Relaxed structures from a DFT study of As on Si's site at the 90° Shockley partial in Si (Fd-3m)

They can include metastable forms and reference structures, such as a clean host or a free molecule. Learned potentials proposed many of the starting structures, and made any amorphous part.

The defect in the dipole's cell (AsSi575, charge -1), relaxed in r2SCAN:
576
Lattice="18.8602 -18.9094 0.0129 21.0645 18.9094 -0.0214 0 0 15.3992" pbc="T T T"
Si 19.641 -16.151 0.019
Si 21.83 -15.349 0.02
Si 15.067 -12.998 0.016
Si 21.736 -12.992 0.015
Si 17.288 -12.205 0.018
Si 23.922 -12.162 0.014
Si 10.55 -9.862 0.018
Si 17.254 -9.842 0.013
Si 23.891 -9.821 0.01
Si 19.478 -9.057 0.012
Si 19.506 -6.698 0.012
Si 26.112 -6.699 0.008
Si 8.264 -5.881 0.011
Si 15.065 -5.9 0.006
Si 21.73 -5.905 0.011
Si 28.324 -5.932 0.033
Si 28.381 -3.587 0.045
Si 15.169 -3.536 0.006
Si 21.838 -3.549 0.007
Si 3.68 -2.757 0.021
Si 17.437 -2.76 0.006
Si 24.07 -2.746 0.003
Si 17.75 -0.414 0.013
Si 1.082 0.396 0.03
Si 19.983 0.397 -0.005
Si 20.28 2.744 0.007
Si 34.012 2.707 0.015
Si 7.346 2.791 0.002
Si 13.759 2.889 0.018
Si 29.333 3.439 0.048
Si 22.525 3.546 0.006
Si 36.222 3.547 0.006
Si 15.971 3.596 0.008
Si 29.367 5.836 0.023
Si 16.028 5.933 0.011
Si 22.633 5.903 0.005
Si 31.609 6.648 0.001
Si 18.239 6.704 0.004
Si 24.873 6.683 0.008
Si 24.902 9.048 0.004
Si 11.644 9.063 -0.007
Si 18.255 9.051 0.007
Si 13.851 9.821 0.026
Si 20.463 9.846 0
Si 27.135 9.833 0.015
Si 20.424 12.202 -0.002
Si 27.109 12.208 0.002
Si 16.02 12.939 -0.01
Si 22.633 12.994 -0.004
Si 22.536 15.353 -0.006
Si 18.095 16.133 -0.012
Si 3.349 -0.398 0.081
Si 7.636 0.428 0.072
Si 13.826 12.154 0.064
Si 30.59 -2.846 0.168
Si 13.362 0.606 0.263
Si 31.128 -0.602 0.668
Si 11.147 0.614 1.255
Si 33.334 -0.604 1.664
Si 11.725 -3.427 1.807
Si 10.589 2.866 1.76
Si 16.321 -16.147 1.943
Si 18.523 -15.347 1.945
Si 18.419 -12.991 1.94
Si 25.025 -12.96 1.924
Si 13.894 -12.254 1.939
Si 20.627 -12.2 1.938
Si 13.89 -9.863 1.931
Si 20.589 -9.845 1.934
Si 27.183 -9.82 1.91
Si 16.127 -9.065 1.94
Si 29.401 -9.096 1.928
Si 9.433 -9.039 1.944
Si 22.796 -9.043 1.936
Si 29.395 -6.775 1.94
Si 16.161 -6.691 1.942
Si 22.819 -6.694 1.934
Si 9.438 -6.637 1.931
Si 18.404 -5.91 1.938
Si 25.032 -5.907 1.931
Si 11.687 -5.825 1.87
Si 25.12 -3.556 1.929
Si 4.836 -3.534 1.95
Si 18.515 -3.549 1.939
Si 33.74 -2.895 1.93
Si 20.76 -2.751 1.93
Si 14.059 -2.705 1.91
Si 21.051 -0.403 1.913
Si 27.601 -0.42 1.89
Si 23.314 0.396 1.865
Si 37.707 0.401 1.915
Si 16.987 2.749 1.938
Si 23.635 2.741 1.92
Si 4.078 2.76 1.935
Si 32.729 3.39 1.932
Si 19.213 3.541 1.935
Si 25.921 3.496 1.917
Si 6.231 3.607 1.906
Si 12.725 3.726 1.922
Si 32.72 5.804 1.922
Si 19.313 5.896 1.931
Si 25.998 5.87 1.922
Si 12.743 6.035 1.931
Si 14.96 6.733 1.935
Si 21.535 6.695 1.929
Si 8.343 6.766 1.863
Si 28.272 9.031 1.939
Si 14.958 9.062 1.948
Si 21.564 9.055 1.928
Si 17.158 9.844 1.931
Si 23.788 9.846 1.927
Si 17.117 12.187 1.929
Si 23.759 12.211 1.925
Si 19.309 12.987 1.923
Si 25.983 13.01 1.928
Si 19.205 15.337 1.914
Si 21.392 16.142 1.915
Si 21.079 18.501 1.926
Si 31.588 -6.011 2.024
Si 27.333 -2.775 1.961
Si 7.061 -2.706 1.957
Si 14.544 -0.379 2.009
Si 4.481 0.413 2.001
Si 16.761 0.395 1.962
Si 30.383 2.653 2.034
Si 28.254 6.635 1.961
Si 31.567 -3.687 2.098
Si 6.795 -0.339 2.108
Si 29.796 0.349 2.325
Si 11.246 -0.344 3.464
Si 34.248 0.338 3.679
Si 9.476 3.682 3.695
Si 26.082 -9.068 3.84
Si 12.775 -9.031 3.847
Si 12.793 -6.634 3.825
Si 24.055 -2.754 3.849
Si 10.665 -2.649 3.754
Si 24.288 -0.403 3.825
Si 36.561 -0.418 3.785
Si 1.102 0.403 3.847
Si 26.5 0.381 3.781
Si 33.982 2.705 3.829
Si 13.701 2.78 3.829
Si 22.538 3.54 3.846
Si 36.207 3.531 3.837
Si 22.643 5.902 3.849
Si 9.454 6.007 3.765
Si 24.886 6.684 3.846
Si 24.919 9.059 3.847
Si 20.415 12.192 3.849
Si 27.151 12.253 3.848
Si 22.622 12.985 3.847
Si 22.516 15.341 3.841
Si 18.103 16.144 3.839
Si 19.647 -16.148 3.87
Si 21.833 -15.343 3.871
Si 15.06 -13.013 3.859
Si 21.732 -12.993 3.863
Si 17.284 -12.217 3.862
Si 23.925 -12.195 3.859
Si 10.549 -9.869 3.864
Si 17.255 -9.853 3.86
Si 23.883 -9.852 3.857
Si 19.478 -9.064 3.859
Si 19.509 -6.706 3.857
Si 26.08 -6.74 3.852
Si 28.295 -6.035 3.856
Si 15.05 -5.874 3.864
Si 21.73 -5.905 3.856
Si 8.326 -5.802 3.865
Si 28.318 -3.728 3.863
Si 21.834 -3.553 3.852
Si 34.811 -3.613 3.881
Si 15.13 -3.5 3.87
Si 8.316 -3.388 3.855
Si 3.654 -2.767 3.865
Si 17.42 -2.748 3.866
Si 3.335 -0.406 3.871
Si 17.736 -0.402 3.923
Si 13.444 0.421 3.901
Si 20.002 0.392 3.874
Si 20.292 2.742 3.856
Si 26.993 2.704 3.878
Si 7.301 2.892 3.857
Si 15.92 3.547 3.858
Si 29.361 5.828 3.916
Si 16.005 5.9 3.86
Si 31.608 6.639 3.855
Si 18.221 6.683 3.854
Si 11.648 6.77 3.853
Si 18.244 9.034 3.852
Si 11.639 9.091 3.86
Si 13.858 9.813 3.88
Si 20.452 9.836 3.853
Si 27.156 9.862 3.856
Si 13.839 12.136 3.912
Si 16.017 12.954 3.863
Si 30.452 -2.865 4.028
Si 29.322 3.431 3.98
Si 7.71 0.602 4.124
Si 29.898 -0.612 4.531
Si 9.916 0.606 5.124
Si 27.686 -0.604 5.525
Si 10.455 2.85 5.628
Si 11.716 -3.436 5.739
Si 33.409 -0.43 5.714
Si 37.693 0.394 5.705
Si 8.358 6.747 5.715
Si 21.1 18.509 5.744
Si 16.297 -16.156 5.787
Si 18.506 -15.358 5.793
Si 18.409 -13 5.791
Si 25.023 -12.945 5.797
Si 13.936 -12.209 5.784
Si 20.619 -12.21 5.789
Si 20.579 -9.855 5.787
Si 13.909 -9.834 5.771
Si 27.19 -9.829 5.76
Si 16.143 -9.053 5.782
Si 22.787 -9.06 5.78
Si 29.396 -9.066 5.795
Si 9.432 -9.044 5.79
Si 16.173 -6.688 5.779
Si 22.802 -6.714 5.782
Si 29.391 -6.743 5.8
Si 9.438 -6.645 5.786
Si 31.596 -6.001 5.845
Si 18.413 -5.911 5.782
Si 25.011 -5.939 5.774
Si 11.682 -5.832 5.763
Si 4.82 -3.551 5.78
Si 18.526 -3.555 5.781
Si 25.07 -3.604 5.779
Si 27.277 -2.885 5.763
Si 20.77 -2.753 5.78
Si 33.696 -2.793 5.784
Si 7.031 -2.708 5.771
Si 14.022 -2.699 5.819
Si 21.069 -0.408 5.793
Si 4.321 0.407 5.822
Si 16.602 0.402 5.846
Si 23.299 0.407 5.774
Si 16.975 2.743 5.785
Si 4.082 2.772 5.783
Si 23.615 2.752 5.782
Si 19.209 3.535 5.778
Si 25.881 3.531 5.782
Si 32.853 3.509 5.787
Si 6.24 3.629 5.801
Si 12.671 3.58 5.756
Si 12.711 5.927 5.764
Si 19.311 5.894 5.777
Si 25.984 5.895 5.782
Si 32.781 5.882 5.776
Si 14.925 6.689 5.786
Si 21.537 6.687 5.775
Si 28.235 6.67 5.811
Si 14.941 9.03 5.801
Si 21.564 9.047 5.774
Si 28.265 9.053 5.788
Si 17.149 9.812 5.778
Si 23.789 9.835 5.773
Si 17.12 12.155 5.774
Si 23.755 12.199 5.769
Si 19.306 12.985 5.772
Si 25.975 12.995 5.771
Si 19.209 15.343 5.768
Si 21.399 16.145 5.768
Si 31.57 -3.678 5.897
Si 6.531 -0.374 5.884
Si 14.281 -0.339 5.946
Si 30.63 2.683 5.889
Si 31.224 0.375 6.172
Si 9.822 -0.372 7.311
Si 26.764 0.336 7.541
Si 10.415 -2.681 7.596
Si 24.447 -0.409 7.643
Si 34.513 0.373 7.601
Si 9.472 3.674 7.588
Si 9.445 5.997 7.641
Si 19.641 -16.151 7.719
Si 21.83 -15.349 7.719
Si 15.067 -12.997 7.715
Si 21.736 -12.992 7.714
Si 17.288 -12.205 7.717
Si 23.922 -12.163 7.712
Si 10.551 -9.862 7.717
Si 17.254 -9.842 7.713
Si 23.891 -9.821 7.708
Si 12.782 -9.052 7.698
Si 19.478 -9.057 7.712
Si 26.099 -9.04 7.684
Si 12.813 -6.669 7.676
Si 19.506 -6.698 7.712
Si 26.111 -6.7 7.697
Si 8.264 -5.881 7.71
Si 15.065 -5.9 7.706
Si 21.73 -5.905 7.708
Si 28.323 -5.932 7.717
Si 28.38 -3.588 7.714
Si 34.797 -3.634 7.687
Si 8.191 -3.508 7.699
Si 15.169 -3.536 7.706
Si 21.836 -3.549 7.711
Si 3.68 -2.757 7.72
Si 17.437 -2.76 7.705
Si 24.067 -2.745 7.698
Si 17.75 -0.414 7.713
Si 36.721 -0.412 7.664
Si 1.082 0.396 7.73
Si 19.983 0.397 7.695
Si 20.28 2.744 7.707
Si 27.032 2.698 7.671
Si 34.012 2.708 7.714
Si 7.346 2.791 7.702
Si 13.759 2.889 7.717
Si 29.333 3.44 7.748
Si 22.525 3.546 7.706
Si 36.222 3.548 7.705
Si 15.971 3.596 7.708
Si 29.367 5.836 7.724
Si 16.028 5.933 7.71
Si 22.633 5.903 7.705
Si 31.61 6.649 7.7
Si 11.651 6.739 7.685
Si 18.239 6.704 7.704
Si 24.873 6.683 7.707
Si 24.902 9.048 7.704
Si 11.643 9.064 7.692
Si 18.255 9.051 7.706
Si 13.851 9.821 7.727
Si 20.463 9.846 7.699
Si 27.135 9.833 7.714
Si 20.424 12.202 7.697
Si 27.109 12.208 7.701
Si 16.019 12.94 7.691
Si 22.633 12.994 7.696
Si 22.536 15.353 7.693
Si 18.096 16.133 7.692
Si 3.349 -0.398 7.781
Si 7.636 0.428 7.772
Si 13.826 12.154 7.755
Si 30.588 -2.844 7.854
Si 13.362 0.606 7.963
Si 31.129 -0.601 8.359
Si 11.147 0.614 8.955
Si 33.333 -0.6 9.361
Si 11.725 -3.427 9.506
Si 10.589 2.865 9.459
Si 16.322 -16.147 9.642
Si 18.524 -15.347 9.645
Si 18.419 -12.991 9.639
Si 25.025 -12.959 9.623
Si 13.894 -12.253 9.639
Si 20.627 -12.2 9.637
Si 13.89 -9.862 9.63
Si 20.588 -9.846 9.634
Si 27.182 -9.82 9.605
Si 16.126 -9.065 9.64
Si 29.4 -9.097 9.631
Si 9.433 -9.038 9.644
Si 22.796 -9.045 9.634
Si 29.4 -6.771 9.62
Si 16.161 -6.691 9.642
Si 22.813 -6.696 9.633
Si 9.438 -6.636 9.631
Si 18.403 -5.91 9.637
Si 25.029 -5.914 9.62
Si 11.687 -5.825 9.57
Si 18.511 -3.55 9.64
Si 25.101 -3.564 9.633
Si 4.836 -3.534 9.649
Si 33.737 -2.891 9.634
Si 20.755 -2.751 9.63
Si 27.303 -2.756 9.598
Si 14.059 -2.705 9.609
Si 21.05 -0.403 9.614
Si 27.604 -0.404 9.597
Si 23.311 0.398 9.562
Si 37.707 0.402 9.615
Si 16.987 2.749 9.638
Si 23.635 2.742 9.621
Si 4.078 2.761 9.634
Si 32.732 3.392 9.631
Si 19.212 3.541 9.634
Si 25.921 3.5 9.616
Si 6.231 3.607 9.606
Si 12.725 3.725 9.622
Si 32.721 5.806 9.622
Si 19.313 5.896 9.63
Si 25.999 5.873 9.622
Si 12.744 6.033 9.631
Si 14.96 6.732 9.635
Si 21.535 6.696 9.629
Si 8.344 6.766 9.563
Si 28.272 9.032 9.639
Si 14.959 9.061 9.646
Si 21.565 9.056 9.627
Si 17.159 9.843 9.63
Si 23.788 9.847 9.626
Si 17.119 12.186 9.627
Si 23.76 12.211 9.624
Si 19.311 12.986 9.623
Si 25.983 13.01 9.627
Si 19.208 15.337 9.615
Si 21.394 16.142 9.616
Si 21.08 18.501 9.626
Si 31.595 -6.017 9.723
Si 7.061 -2.706 9.657
Si 14.544 -0.38 9.709
Si 4.481 0.414 9.701
Si 16.761 0.396 9.662
Si 30.386 2.659 9.733
Si 28.255 6.637 9.661
Si 31.561 -3.693 9.779
Si 6.796 -0.339 9.807
Si 29.803 0.354 10.018
Si 11.247 -0.344 11.163
Si 34.249 0.34 11.378
Si 9.476 3.681 11.394
Si 26.088 -9.071 11.54
Si 12.775 -9.03 11.547
Si 12.793 -6.634 11.525
Si 24.045 -2.749 11.548
Si 10.665 -2.649 11.454
Si 24.282 -0.4 11.524
Si 36.562 -0.417 11.484
Si 1.103 0.404 11.547
Si 26.49 0.391 11.48
Si 33.983 2.706 11.529
Si 13.702 2.778 11.528
Si 22.537 3.542 11.546
Si 36.208 3.531 11.537
Si 22.643 5.903 11.549
Si 9.454 6.006 11.465
Si 24.886 6.687 11.545
Si 24.919 9.061 11.546
Si 20.416 12.192 11.549
Si 27.152 12.254 11.547
Si 22.623 12.985 11.547
Si 22.518 15.341 11.541
Si 18.103 16.145 11.539
Si 19.648 -16.146 11.57
Si 21.835 -15.342 11.571
Si 15.06 -13.013 11.559
Si 21.733 -12.991 11.563
Si 17.283 -12.217 11.562
Si 23.927 -12.193 11.558
Si 10.55 -9.867 11.563
Si 17.254 -9.854 11.559
Si 23.883 -9.848 11.556
Si 19.477 -9.065 11.559
Si 19.506 -6.707 11.557
Si 26.062 -6.738 11.552
Si 28.296 -6.096 11.56
Si 15.05 -5.874 11.564
Si 21.727 -5.907 11.556
Si 8.326 -5.802 11.564
As 28.305 -3.728 11.561
Si 21.827 -3.555 11.552
Si 34.811 -3.614 11.58
Si 15.128 -3.5 11.57
Si 8.316 -3.388 11.554
Si 3.656 -2.766 11.565
Si 17.416 -2.748 11.566
Si 3.336 -0.406 11.571
Si 17.736 -0.402 11.622
Si 13.445 0.42 11.6
Si 20 0.394 11.573
Si 20.292 2.743 11.556
Si 26.995 2.711 11.577
Si 7.301 2.892 11.557
Si 15.92 3.547 11.558
Si 29.363 5.832 11.616
Si 16.006 5.9 11.559
Si 31.609 6.641 11.555
Si 18.222 6.683 11.553
Si 11.648 6.768 11.552
Si 18.245 9.034 11.551
Si 11.641 9.09 11.56
Si 13.86 9.81 11.579
Si 20.453 9.836 11.552
Si 27.156 9.863 11.556
Si 13.844 12.133 11.611
Si 16.021 12.953 11.562
Si 30.491 -2.841 11.729
Si 29.323 3.435 11.68
Si 7.71 0.602 11.824
Si 29.894 -0.596 12.229
Si 9.916 0.605 12.823
Si 27.685 -0.585 13.22
Si 10.455 2.85 13.327
Si 11.716 -3.436 13.439
Si 33.41 -0.428 13.413
Si 37.694 0.395 13.405
Si 8.358 6.746 13.415
Si 21.101 18.509 13.443
Si 16.297 -16.156 13.487
Si 18.507 -15.358 13.493
Si 18.41 -13 13.49
Si 25.023 -12.945 13.497
Si 13.935 -12.21 13.484
Si 20.619 -12.21 13.489
Si 20.579 -9.855 13.487
Si 13.909 -9.835 13.471
Si 27.189 -9.829 13.463
Si 16.142 -9.054 13.482
Si 22.787 -9.06 13.482
Si 29.395 -9.07 13.492
Si 9.432 -9.044 13.49
Si 16.172 -6.689 13.478
Si 22.798 -6.715 13.483
Si 29.398 -6.742 13.522
Si 9.438 -6.645 13.486
Si 31.604 -6.007 13.545
Si 18.412 -5.912 13.481
Si 25.01 -5.944 13.484
Si 11.682 -5.832 13.463
Si 4.821 -3.55 13.48
Si 18.523 -3.556 13.48
Si 25.058 -3.61 13.471
Si 27.256 -2.856 13.517
Si 20.766 -2.753 13.48
Si 33.693 -2.791 13.478
Si 7.031 -2.708 13.471
Si 14.021 -2.699 13.519
Si 21.067 -0.408 13.491
Si 4.322 0.407 13.522
Si 16.602 0.402 13.545
Si 23.296 0.409 13.474
Si 16.975 2.743 13.485
Si 4.082 2.772 13.483
Si 23.615 2.754 13.48
Si 19.209 3.535 13.477
Si 25.88 3.536 13.48
Si 32.853 3.507 13.487
Si 6.24 3.629 13.501
Si 12.671 3.578 13.455
Si 12.712 5.925 13.463
Si 19.311 5.894 13.477
Si 25.985 5.899 13.48
Si 32.78 5.881 13.476
Si 14.926 6.689 13.485
Si 21.537 6.688 13.474
Si 28.235 6.672 13.51
Si 14.943 9.029 13.501
Si 21.565 9.047 13.474
Si 28.265 9.054 13.487
Si 17.151 9.812 13.477
Si 23.789 9.835 13.473
Si 17.122 12.154 13.474
Si 23.755 12.2 13.469
Si 19.307 12.985 13.472
Si 25.976 12.995 13.47
Si 19.211 15.343 13.466
Si 21.401 16.146 13.467
Si 31.566 -3.686 13.613
Si 6.532 -0.373 13.584
Si 14.281 -0.339 13.646
Si 30.628 2.681 13.588
Si 31.227 0.371 13.879
Si 9.822 -0.372 15.011
Si 26.76 0.341 15.248
Si 10.415 -2.681 15.296
Si 24.445 -0.41 15.339
Si 34.512 0.372 15.303
Si 9.472 3.674 15.287
Si 9.445 5.997 15.342
Si 12.782 -9.052 15.398
Si 26.099 -9.04 15.388
Si 12.813 -6.669 15.375
Si 34.796 -3.636 15.384
Si 8.191 -3.508 15.399
Si 36.721 -0.411 15.363
Si 27.031 2.701 15.365
Si 11.651 6.738 15.382
